Relaxed structures from a DFT study of F on O's site in a stack of orthorhombic Hf0.5Zr0.5O2 between TiN(111) electrodes with 5.6 more O per nm²

They can include metastable forms and reference structures, such as a clean host or a free molecule. Learned potentials proposed many of the starting structures, and made any amorphous part.

A periodic cell (FHf36N60O161Ti80Zr36), relaxed in r2SCAN:
374
Lattice="15.1531 0 0 0 10.5307 0 -0.4786 1.3889 25.1728" pbc="T T T"
Ti 1.734 2.518 0.021
Ti 7.706 2.538 0.008
Ti 4.677 2.582 0.015
Ti 9.191 5.106 0.028
Ti 12.299 5.265 0.009
Ti 1.709 7.797 0.036
Ti 7.741 7.818 0.003
Ti 10.734 7.833 0.02
Ti 4.66 7.858 0.013
Ti 3.18 10.386 0.044
Ti 9.197 10.357 0.032
Ti 3.215 5.143 0.068
N 13.787 0.857 1.046
N 12.259 3.473 0.992
N 1.676 0.791 1.124
N 4.692 0.804 1.118
N 7.707 0.793 1.124
N 10.727 0.79 1.087
N 0.194 3.456 1.067
N 6.203 3.452 1.111
N 10.755 6.035 1.068
N 1.66 6.052 1.115
N 4.699 6.092 1.14
N 7.708 6.061 1.119
N 13.79 6.106 1.107
N 0.146 8.722 1.068
N 6.207 8.714 1.106
N 12.277 8.737 1.077
N 3.199 3.422 1.165
N 9.197 3.393 1.157
N 3.187 8.684 1.169
N 9.228 8.659 1.158
Ti 12.29 1.713 2.241
Ti 13.798 4.334 2.236
Ti 0.132 1.685 2.272
Ti 3.174 1.687 2.301
Ti 6.201 1.695 2.301
Ti 9.237 1.671 2.29
Ti 1.674 4.316 2.294
Ti 4.708 4.313 2.325
Ti 7.704 4.299 2.323
Ti 10.738 4.294 2.264
Ti 9.238 6.943 2.293
Ti 0.125 6.958 2.286
Ti 3.198 6.965 2.323
Ti 6.205 6.96 2.309
Ti 12.285 6.971 2.29
Ti 1.675 9.584 2.291
Ti 4.697 9.572 2.325
Ti 7.712 9.562 2.323
Ti 10.74 9.579 2.285
Ti 13.783 9.619 2.253
N 1.657 2.572 3.533
N 10.758 2.561 3.519
N 13.788 2.581 3.5
N 0.145 5.209 3.519
N 9.233 5.178 3.545
N 12.274 5.205 3.503
N 1.654 7.838 3.534
N 10.761 7.824 3.532
N 13.79 7.847 3.517
N 0.142 10.476 3.517
N 12.273 10.482 3.501
N 7.721 2.543 3.566
N 4.696 2.556 3.562
N 3.183 5.207 3.551
N 6.208 5.185 3.565
N 4.703 7.835 3.578
N 7.719 7.816 3.571
N 6.202 10.447 3.563
N 9.229 10.445 3.551
N 3.184 10.471 3.553
Ti 12.284 3.46 4.747
Ti 1.648 0.832 4.773
Ti 4.705 0.803 4.809
Ti 7.72 0.784 4.788
Ti 10.754 0.81 4.771
Ti 13.779 0.817 4.756
Ti 6.209 3.411 4.827
Ti 9.249 3.44 4.791
Ti 0.139 3.464 4.755
Ti 3.176 3.451 4.798
Ti 1.657 6.097 4.786
Ti 4.712 6.08 4.8
Ti 7.71 6.063 4.804
Ti 10.747 6.068 4.772
Ti 13.79 6.07 4.775
Ti 0.148 8.733 4.764
Ti 3.177 8.721 4.806
Ti 9.251 8.692 4.792
Ti 12.288 8.723 4.752
Ti 6.215 8.682 4.859
N 12.282 1.714 5.934
N 10.759 4.343 5.928
N 1.659 4.355 5.94
N 12.274 6.979 5.942
N 1.656 9.618 5.929
N 10.756 9.616 5.927
N 0.143 1.693 5.965
N 3.184 1.727 5.981
N 6.204 1.657 5.983
N 9.256 1.663 5.972
N 4.689 4.324 5.974
N 7.738 4.261 6.028
N 13.776 4.338 5.953
N 6.208 6.901 6.038
N 9.265 6.925 5.966
N 0.148 6.956 5.97
N 3.169 6.991 5.973
N 4.67 9.587 6.042
N 13.779 9.608 5.953
N 7.706 9.553 6.055
Ti 1.677 2.621 7.048
Ti 10.79 2.612 7.021
Ti 13.788 2.606 7.041
Ti 3.176 5.231 7.039
Ti 12.221 5.22 7.023
Ti 10.784 7.893 7.032
Ti 13.791 7.864 7.043
Ti 12.226 10.489 7.019
Ti 7.727 2.441 7.109
Ti 4.711 2.585 7.115
Ti 6.208 5.109 7.11
Ti 0.153 5.187 7.059
Ti 9.27 5.196 7.076
Ti 7.764 7.727 7.101
Ti 4.666 7.819 7.101
Ti 1.668 7.902 7.055
Ti 0.164 10.456 7.063
Ti 3.079 10.523 7.055
Ti 6.168 10.503 7.127
Ti 9.25 10.457 7.09
O 10.77 0.879 8.249
O 1.587 0.896 8.31
O 3.142 3.546 8.272
O 12.306 3.505 8.315
O 1.618 6.146 8.319
O 10.759 6.161 8.269
O 3.129 8.79 8.294
O 12.319 8.784 8.287
O 7.613 0.605 8.525
O 13.95 0.802 8.51
O 6.379 3.333 8.497
O 9.376 3.272 8.499
O -0.025 3.437 8.523
O 7.621 5.841 8.487
O 4.575 5.92 8.527
O 13.974 6.068 8.524
O 9.381 8.535 8.525
O -0.023 8.702 8.532
O 6.495 8.325 8.573
F 5.184 10.206 9.074
Hf 5.833 1.57 9.807
Hf 0.457 1.762 9.787
Hf 8.043 4.175 9.85
Hf 13.455 4.414 9.783
Hf 0.463 7.018 9.795
Hf 13.456 9.669 9.771
Hf 5.873 6.785 9.924
Hf 7.988 9.43 9.874
Hf 10.616 1.936 9.992
Hf 3.291 4.559 10.032
Hf 10.565 7.183 10.025
Hf 3.312 9.771 10.089
O 1.838 3.144 10.645
O 12.07 5.775 10.607
O 12.092 11.066 10.613
O 9.248 5.727 10.727
O 1.829 8.387 10.677
O 9.343 11.035 10.723
O 4.6 3.123 10.776
O 12.018 3.244 10.847
O 12.006 8.508 10.806
O 7.216 2.565 10.862
O 6.664 5.167 10.906
O 1.888 5.856 10.87
O 4.626 8.332 10.855
O 1.895 11.123 10.859
O 7.191 7.827 11.011
O 14.504 3.176 11.133
O 14.49 8.429 11.139
O 6.819 10.535 11.069
O 14.565 11.058 11.134
O 4.452 0.649 11.247
O 9.476 3.268 11.242
O 14.556 5.806 11.156
O 9.422 8.606 11.193
O 4.416 5.89 11.271
Zr 10.849 9.994 12.046
Zr 13.036 1.89 12.139
Zr 3.072 2.077 12.078
Zr 10.844 4.67 12.081
Zr 3.078 7.343 12.122
Zr 0.886 4.52 12.179
Zr 13.028 7.183 12.154
Zr 0.889 9.791 12.172
Zr 8.374 1.619 12.344
O 10.662 6.792 12.274
Zr 5.454 4.309 12.423
Zr 8.457 6.995 12.438
Zr 5.498 9.605 12.448
O 1.642 3.032 13.437
O 6.844 3.085 13.429
O 11.808 3.174 13.394
O 12.399 5.609 13.365
O 7.071 5.741 13.419
O 2.115 5.819 13.442
O 11.901 8.516 13.411
O 12.286 10.96 13.41
O 2.102 11.08 13.443
O 1.641 8.311 13.456
O 6.892 8.377 13.483
O 7.032 11.004 13.529
O 4.299 2.636 13.698
O 4.317 7.907 13.728
O 9.604 10.493 13.652
O 9.653 5.177 13.764
O 14.188 2.417 13.879
O -0.198 5.036 13.938
O 14.194 7.675 13.878
O -0.247 10.333 13.886
O 9.179 2.526 14.025
O 4.703 5.217 14.097
O 9.204 7.84 14.142
O 4.679 10.489 14.102
Hf 10.876 1.58 14.585
Hf 10.934 6.845 14.563
Hf 0.712 1.539 14.702
Hf 3.017 4.211 14.654
Hf 8.09 4.2 14.696
Hf 13.243 4.155 14.659
Hf 0.714 6.805 14.704
Hf 5.847 6.866 14.736
Hf 3.012 9.477 14.671
Hf 13.239 9.472 14.684
Hf 5.801 1.612 14.753
Hf 8.101 9.52 14.758
O 12.192 5.582 15.843
O 11.842 2.934 15.889
O 11.842 8.209 15.894
O 12.181 10.843 15.915
O 1.739 2.931 15.959
O 6.782 2.973 15.998
O 2.094 5.566 15.973
O 7.134 5.594 15.967
O 1.745 8.192 15.974
O 6.795 8.237 16.019
O 2.075 10.83 15.982
O 7.112 10.872 16.023
O 9.793 1.037 16.341
O 9.835 6.33 16.337
O 4.117 3.681 16.398
O 9.148 3.7 16.438
O 14.241 8.937 16.436
O 4.112 8.955 16.414
O -0.307 1.015 16.45
O 4.764 1.097 16.523
O 14.217 3.666 16.452
O -0.289 6.291 16.455
O 4.785 6.37 16.498
O 9.141 9.001 16.504
Zr 10.822 4.573 17.142
Zr 8.187 1.927 17.244
Zr 13.185 1.913 17.202
Zr 8.227 7.181 17.249
Zr 13.202 7.195 17.178
Zr 10.818 9.836 17.214
Zr 3.102 1.942 17.284
Zr 0.72 4.55 17.256
Zr 5.743 4.574 17.267
Zr 3.118 7.2 17.273
Zr 0.717 9.819 17.291
Zr 5.741 9.825 17.283
O 12.188 5.839 18.406
O 11.82 3.206 18.451
O 7.127 5.891 18.528
O 11.847 8.471 18.46
O 12.181 11.114 18.519
O 1.75 3.25 18.573
O 6.805 3.261 18.575
O 2.078 5.871 18.563
O 1.768 8.512 18.584
O 6.792 8.521 18.602
O 7.137 11.146 18.551
O 2.066 11.151 18.581
O 14.246 2.521 18.928
O 9.769 5.191 18.851
O 14.246 7.829 18.925
O 9.195 2.541 18.967
O 4.143 2.58 19.02
O -0.32 5.183 18.971
O 4.711 5.195 18.994
O 4.158 7.843 19.008
O 9.207 7.819 18.969
O -0.313 10.437 19.027
O 9.788 10.445 18.951
O 4.716 10.462 19.011
Hf 13.153 4.257 19.684
Hf 10.891 6.891 19.709
Hf 0.694 1.662 19.814
Hf 5.808 1.662 19.776
Hf 10.839 1.65 19.761
Hf 3.083 4.286 19.838
Hf 8.203 4.296 19.784
Hf 0.692 6.914 19.766
Hf 5.814 6.924 19.782
Hf 3.119 9.536 19.843
Hf 8.172 9.535 19.804
Hf 13.162 9.512 19.755
O 12.165 5.589 20.92
O 11.837 2.967 21.027
O 11.813 8.239 21.023
O 7.098 5.568 21.076
O 7.105 10.843 21.087
O 12.192 10.916 21.127
O 1.696 2.97 21.165
O 6.761 2.974 21.181
O 2.062 5.615 21.159
O 1.676 8.243 21.181
O 6.797 8.204 21.215
O 2.115 10.865 21.169
O 14.205 3.633 21.335
O 9.699 6.231 21.266
O 9.226 3.606 21.427
O -0.356 6.337 21.404
O 4.715 6.281 21.413
O 14.157 8.96 21.421
O 9.723 11.505 21.386
O 4.746 11.556 21.431
O 4.117 3.639 21.543
O 4.126 8.871 21.55
O 9.217 8.871 21.471
O -0.316 11.542 21.517
Zr 8.194 1.919 22.237
Zr 10.816 9.804 22.224
Zr 3.142 1.918 22.268
Zr 13.267 2.057 22.329
Zr 10.837 4.67 22.279
Zr 3.118 7.099 22.318
Zr 8.225 7.077 22.287
Zr 0.598 9.795 22.263
Zr 0.457 4.688 22.361
Zr 5.685 4.677 22.386
Zr 5.685 9.912 22.389
Zr 13.261 7.241 22.503
O 11.705 6.244 23.306
O 14.063 5.477 23.61
O 11.835 3.192 23.722
O 11.841 8.76 23.727
O -0.294 3.016 23.812
O 9.536 5.321 23.767
O 7.008 5.83 23.75
O -0.261 8.398 23.81
O 7.172 11.014 23.778
O 5.717 3.195 23.904
O 1.458 5.718 23.893
O 4.216 5.713 23.859
O 5.712 8.479 23.932
O 1.224 10.916 23.92
O 10.22 10.899 23.949
O 4.215 10.963 23.863
O 13.313 11.154 23.875
O 8.652 2.856 23.988
O 2.728 2.98 23.974
O 8.714 8.196 23.974
O 2.714 8.283 23.967
Ti 13.384 4.004 25.074
Ti -0.348 6.631 25.099
Ti 13.31 9.234 25.1
Ti -0.299 11.895 25.136
Ti 11.775 11.88 25.143
Ti 10.177 3.924 25.156
Ti 5.689 6.601 25.169
Ti 5.717 11.864 25.156

A periodic cell (FHf36N60O161Ti80Zr36), relaxed in r2SCAN:
374
Lattice="15.1531 0 0 0 10.5307 0 -0.4786 1.3889 25.1728" pbc="T T T"
Ti 1.726 2.504 0.025
Ti 7.705 2.527 0.009
Ti 4.676 2.575 0.014
Ti 9.195 5.093 0.029
Ti 12.303 5.244 0.015
Ti 1.702 7.786 0.039
Ti 4.657 7.845 0.009
Ti 7.742 7.807 -0.001
Ti 10.737 7.822 0.021
Ti 9.194 10.344 0.032
Ti 3.18 10.368 0.045
Ti 3.214 5.124 0.067
N 13.786 0.844 1.048
N 12.258 3.458 0.999
N 1.676 0.775 1.125
N 4.692 0.792 1.114
N 7.705 0.782 1.121
N 10.722 0.775 1.09
N 0.19 3.442 1.072
N 6.201 3.437 1.109
N 1.658 6.035 1.112
N 7.707 6.047 1.116
N 10.755 6.02 1.067
N 4.697 6.075 1.137
N 13.789 6.091 1.111
N 0.14 8.707 1.072
N 6.205 8.7 1.101
N 12.279 8.723 1.076
N 3.194 3.405 1.164
N 9.199 3.381 1.156
N 9.23 8.646 1.155
N 3.183 8.669 1.168
Ti 12.286 1.701 2.245
Ti 13.798 4.314 2.243
Ti 0.129 1.675 2.276
Ti 3.176 1.669 2.301
Ti 6.201 1.68 2.302
Ti 9.232 1.659 2.292
Ti 1.668 4.298 2.293
Ti 4.707 4.291 2.324
Ti 7.701 4.281 2.317
Ti 10.735 4.279 2.272
Ti 0.124 6.945 2.287
Ti 6.204 6.948 2.302
Ti 9.236 6.93 2.293
Ti 3.2 6.95 2.317
Ti 12.281 6.957 2.286
Ti 1.668 9.566 2.289
Ti 4.692 9.559 2.318
Ti 7.718 9.551 2.313
Ti 10.744 9.56 2.28
Ti 13.781 9.598 2.255
N 10.755 2.546 3.525
N 1.655 2.553 3.537
N 13.784 2.565 3.508
N 0.141 5.192 3.52
N 3.175 5.189 3.548
N 9.232 5.167 3.543
N 12.271 5.19 3.506
N 1.65 7.814 3.533
N 10.759 7.809 3.535
N 13.784 7.83 3.522
N 9.231 10.433 3.544
N 0.136 10.46 3.517
N 3.183 10.453 3.55
N 12.272 10.468 3.501
N 4.696 2.535 3.565
N 7.721 2.527 3.567
N 6.205 5.173 3.558
N 4.699 7.81 3.573
N 7.725 7.791 3.562
N 6.203 10.434 3.555
Ti 1.648 0.806 4.771
Ti 4.706 0.778 4.822
Ti 7.708 0.759 4.811
Ti 10.755 0.797 4.765
Ti 13.78 0.797 4.76
Ti 0.136 3.448 4.772
Ti 3.162 3.434 4.782
Ti 6.223 3.409 4.806
Ti 9.239 3.432 4.791
Ti 12.279 3.447 4.751
Ti 4.696 6.037 4.81
Ti 7.711 6.019 4.813
Ti 1.641 6.069 4.778
Ti 10.752 6.053 4.774
Ti 13.785 6.052 4.777
Ti 0.145 8.721 4.772
Ti 3.175 8.697 4.789
Ti 6.219 8.666 4.803
Ti 9.229 8.693 4.789
Ti 12.278 8.71 4.755
N 12.274 1.699 5.945
N 1.653 4.329 5.941
N 4.672 4.325 5.947
N 10.758 4.33 5.92
N 12.271 6.959 5.947
N 1.626 9.574 5.903
N 10.763 9.597 5.908
N 9.243 1.644 5.987
N 0.144 1.674 5.978
N 3.204 1.7 5.993
N 7.734 4.271 6.012
N 13.77 4.326 5.96
N 0.146 6.94 5.979
N 6.203 6.878 6.038
N 9.248 6.911 5.986
N 3.175 6.972 5.971
N 7.759 9.52 5.983
N 4.671 9.588 6.011
N 13.775 9.595 5.96
N 6.196 1.608 6.058
Ti 1.693 2.591 7.045
Ti 10.771 2.613 7.029
Ti 13.782 2.595 7.046
Ti 4.7 2.687 7.043
Ti 3.144 5.218 7.044
Ti 12.214 5.196 7.028
Ti 1.681 7.865 7.048
Ti 10.781 7.889 7.036
Ti 13.778 7.852 7.047
Ti 3.027 10.444 7.005
Ti 12.218 10.464 7.02
Ti 7.72 2.51 7.081
Ti 6.193 5.069 7.113
Ti 0.154 5.167 7.064
Ti 9.275 5.157 7.083
Ti 7.731 7.762 7.095
Ti 4.689 7.86 7.086
Ti 6.285 10.276 7.07
Ti 0.163 10.439 7.067
Ti 9.297 10.406 7.076
O 1.656 0.848 8.348
O 10.758 0.864 8.26
O 3.194 3.484 8.29
O 12.288 3.482 8.336
O 1.624 6.127 8.33
O 10.752 6.151 8.274
O 3.173 8.79 8.309
O 12.3 8.764 8.309
O 13.975 0.808 8.532
O 6.338 3.234 8.539
O 9.359 3.262 8.521
O -0.022 3.434 8.53
O 4.556 5.897 8.529
O 7.534 5.899 8.523
O 13.979 6.067 8.538
O 6.349 8.538 8.542
O 9.365 8.535 8.519
O -0.032 8.7 8.543
F 4.529 0.591 8.586
O 7.443 0.654 8.574
Hf 0.456 1.759 9.777
Hf 13.459 4.408 9.777
Hf 0.445 7.01 9.782
Hf 13.458 9.672 9.769
Hf 5.947 1.598 9.94
Hf 8.053 4.223 9.858
Hf 5.854 6.804 9.885
Hf 8.007 9.459 9.851
Hf 10.616 1.953 9.985
Hf 3.301 4.569 10.025
Hf 10.583 7.201 10.014
Hf 3.24 9.773 10.096
O 1.849 3.15 10.647
O 12.076 5.787 10.607
O 12.08 11.081 10.623
O 9.246 5.751 10.708
O 1.814 8.398 10.681
O 9.307 11.07 10.737
O 4.609 3.124 10.789
O 4.608 8.382 10.799
O 12.01 8.526 10.82
O 1.874 0.604 10.896
O 12.023 3.251 10.86
O 6.651 5.188 10.903
O 1.892 5.867 10.868
O 7.211 7.836 10.935
O 7.228 2.612 10.967
O 6.727 10.503 10.991
O 14.516 3.173 11.133
O 14.492 8.433 11.144
O 14.552 11.062 11.147
O 4.429 0.642 11.185
O 9.486 3.298 11.249
O 14.555 5.806 11.165
O 9.429 8.634 11.191
O 4.425 5.922 11.261
Zr 13.046 1.905 12.143
Zr 3.072 2.095 12.09
Zr 10.86 4.688 12.085
Zr 3.07 7.35 12.117
Zr 10.85 10.008 12.05
Zr 0.89 4.531 12.175
Zr 13.032 7.196 12.154
Zr 0.865 9.803 12.197
O 10.659 6.806 12.262
Zr 8.466 1.672 12.427
Zr 5.469 4.328 12.431
Zr 8.454 7.015 12.411
Zr 5.457 9.61 12.443
O 1.653 3.049 13.444
O 11.826 3.193 13.403
O 12.398 5.633 13.375
O 2.119 5.837 13.44
O 7.073 5.768 13.417
O 6.886 8.393 13.44
O 11.896 8.53 13.415
O 12.291 10.973 13.413
O 6.872 3.121 13.469
O 1.647 8.326 13.464
O 7.028 11.024 13.476
O 2.099 11.095 13.458
O 4.319 2.657 13.688
O 4.326 7.932 13.7
O 9.599 10.531 13.659
O 9.654 5.199 13.759
O 14.197 2.431 13.88
O -0.193 5.051 13.934
O 14.2 7.694 13.876
O -0.247 10.348 13.901
O 9.222 2.569 14.084
O 4.701 5.241 14.09
O 9.201 7.862 14.118
O 4.671 10.516 14.09
Hf 10.913 1.592 14.615
Hf 10.928 6.861 14.562
Hf 0.715 1.558 14.717
Hf 5.82 1.632 14.747
Hf 3.023 4.228 14.663
Hf 8.102 4.244 14.726
Hf 13.253 4.176 14.667
Hf 0.715 6.817 14.71
Hf 5.845 6.885 14.728
Hf 3.009 9.495 14.683
Hf 8.092 9.53 14.733
Hf 13.237 9.478 14.69
O 12.191 5.596 15.848
O 11.856 2.951 15.902
O 11.843 8.22 15.897
O 12.189 10.852 15.923
O 1.75 2.94 15.965
O 6.787 2.99 16.012
O 2.094 5.575 15.973
O 7.128 5.621 15.969
O 1.751 8.201 15.978
O 6.796 8.26 15.995
O 2.077 10.838 15.993
O 7.121 10.893 15.995
O 9.827 6.343 16.327
O 9.812 1.061 16.361
O 4.124 3.694 16.393
O 14.246 8.945 16.433
O 4.122 8.967 16.402
O -0.303 1.028 16.458
O 4.77 1.112 16.508
O 9.146 3.729 16.466
O 14.229 3.675 16.451
O -0.291 6.299 16.451
O 4.784 6.385 16.488
O 9.14 9.021 16.482
Zr 13.195 1.924 17.219
Zr 10.831 4.59 17.155
Zr 8.224 7.203 17.246
Zr 13.204 7.208 17.183
Zr 10.812 9.845 17.222
Zr 3.111 1.95 17.293
Zr 8.195 1.945 17.252
Zr 0.724 4.561 17.267
Zr 5.746 4.586 17.274
Zr 3.125 7.211 17.28
Zr 0.716 9.828 17.304
Zr 5.748 9.845 17.274
O 12.19 5.854 18.411
O 11.826 3.22 18.459
O 7.13 5.907 18.525
O 11.851 8.484 18.462
O 12.18 11.126 18.525
O 7.136 11.159 18.538
O 1.759 3.264 18.578
O 6.811 3.277 18.584
O 2.077 5.888 18.564
O 1.776 8.529 18.589
O 6.798 8.535 18.588
O 2.065 11.167 18.588
O 14.255 2.533 18.928
O 9.774 5.203 18.855
O 14.255 7.842 18.919
O 9.199 2.549 18.974
O 4.154 2.593 19.014
O -0.321 5.194 18.97
O 4.707 5.208 18.984
O 9.215 7.832 18.955
O 4.166 7.856 19.005
O -0.316 10.449 19.027
O 4.714 10.476 18.991
O 9.785 10.453 18.952
Hf 13.156 4.266 19.697
Hf 10.892 6.9 19.718
Hf 0.695 1.67 19.826
Hf 5.814 1.67 19.778
Hf 10.842 1.658 19.772
Hf 3.088 4.297 19.845
Hf 8.212 4.306 19.793
Hf 0.691 6.924 19.775
Hf 5.818 6.932 19.784
Hf 3.128 9.549 19.848
Hf 8.173 9.54 19.808
Hf 13.161 9.52 19.762
O 12.161 5.591 20.922
O 11.843 2.968 21.034
O 11.815 8.243 21.023
O 7.094 5.57 21.074
O 7.101 10.846 21.079
O 12.191 10.918 21.13
O 1.699 2.974 21.169
O 6.762 2.975 21.186
O 2.062 5.619 21.16
O 1.68 8.246 21.183
O 6.801 8.206 21.206
O 2.114 10.868 21.172
O 14.213 3.626 21.332
O 9.693 6.229 21.263
O 9.23 3.605 21.429
O -0.357 6.336 21.404
O 4.714 6.277 21.404
O 14.161 8.955 21.417
O 9.721 11.504 21.386
O 4.74 11.551 21.418
O 4.119 3.636 21.54
O 4.131 8.87 21.546
O 9.217 8.868 21.466
O -0.316 11.539 21.518
Zr 8.193 1.918 22.24
Zr 10.816 9.804 22.226
Zr 3.145 1.917 22.269
Zr 13.271 2.056 22.343
Zr 10.839 4.669 22.288
Zr 3.124 7.101 22.316
Zr 8.223 7.075 22.288
Zr 0.598 9.791 22.266
Zr 0.457 4.688 22.361
Zr 5.685 4.676 22.391
Zr 5.685 9.917 22.398
Zr 13.262 7.244 22.519
O 11.695 6.251 23.307
O 14.055 5.462 23.603
O 11.832 3.184 23.726
O 7.007 5.823 23.747
O 11.845 8.765 23.719
O -0.3 3.004 23.815
O 9.533 5.309 23.764
O 4.213 5.703 23.849
O -0.262 8.389 23.808
O 7.172 11.005 23.77
O 5.716 3.186 23.9
O 1.449 5.701 23.899
O 5.712 8.468 23.924
O 1.221 10.905 23.921
O 10.217 10.89 23.948
O 4.216 10.953 23.853
O 13.315 11.144 23.875
O 8.653 2.846 23.989
O 2.726 2.967 23.977
O 8.717 8.185 23.972
O 2.712 8.27 23.967
Ti 13.383 3.997 25.078
Ti -0.357 6.61 25.1
Ti 13.306 9.222 25.103
Ti -0.298 11.876 25.141
Ti 11.772 11.872 25.146
Ti 10.179 3.912 25.158
Ti 5.685 6.586 25.168
Ti 5.715 11.846 25.158
